Relaxed structures: CuGa2AsTe2

In CuGa2AsTe2, every Te atom was replaced by S or Se. Each began in the structure of CuGa2AsTe2, and the atoms and the lattice relaxed within its symmetry.

CuGa2AsTe2 (I-4m2), relaxed in PBEsol (our DFT code):
{"group": "I-4m2", "cell": {"a": 4.151, "c": 17.675}, "sites": [["As", "2c", 0, 0.5, 0.25], ["Cu", "2a", 0, 0, 0], ["Ga", "4e", 0, 0, 0.327], ["Te", "4f", 0, 0.5, 0.5808]]}

CuGa2AsTe2 (I-4m2), relaxed in LDA (GPAW):
{"group": "I-4m2", "cell": {"a": 4.113, "c": 17.491}, "sites": [["As", "2c", 0, 0.5, 0.25], ["Cu", "2a", 0, 0, 0], ["Ga", "4e", 0, 0, 0.3276], ["Te", "4f", 0, 0.5, 0.5802]]}

CuGa2AsS2 (I-4m2), relaxed in LDA (GPAW):
{"group": "I-4m2", "cell": {"a": 3.813, "c": 16.009}, "sites": [["As", "2c", 0, 0.5, 0.25], ["Cu", "2a", 0, 0, 0], ["Ga", "4e", 0, 0, 0.3404], ["S", "4f", 0, 0.5, 0.5754]]}

CuGa2AsSe2 (I-4m2), relaxed in LDA (GPAW):
{"group": "I-4m2", "cell": {"a": 3.935, "c": 16.631}, "sites": [["As", "2c", 0, 0.5, 0.25], ["Cu", "2a", 0, 0, 0], ["Ga", "4e", 0, 0, 0.3348], ["Se", "4f", 0, 0.5, 0.5778]]}

CuGa2AsSe2 (I-4m2), held on the lattice of CuGa2AsTe2, relaxed in r2SCAN (our DFT code):
{"group": "I-4m2", "cell": {"a": 4.162, "c": 17.83}, "sites": [["As", "2c", 0, 0.5, 0.25], ["Cu", "2a", 0, 0, 0], ["Ga", "4e", 0, 0, 0.3328], ["Se", "4f", 0, 0.5, 0.5821]]}

CuGa2AsSe2 (I-4m2), held on the lattice of CuGa2AsTe2, relaxed in PBEsol (our DFT code):
{"group": "I-4m2", "cell": {"a": 4.151, "c": 17.675}, "sites": [["As", "2c", 0, 0.5, 0.25], ["Cu", "2a", 0, 0, 0], ["Ga", "4e", 0, 0, 0.3339], ["Se", "4f", 0, 0.5, 0.5795]]}

CuGa2AsSe2 (I-4m2), held on the lattice of CuGa2AsTe2, relaxed in LDA (GPAW):
{"group": "I-4m2", "cell": {"a": 4.113, "c": 17.49}, "sites": [["As", "2c", 0, 0.5, 0.25], ["Cu", "2a", 0, 0, 0], ["Ga", "4e", 0, 0, 0.3343], ["Se", "4f", 0, 0.5, 0.5787]]}
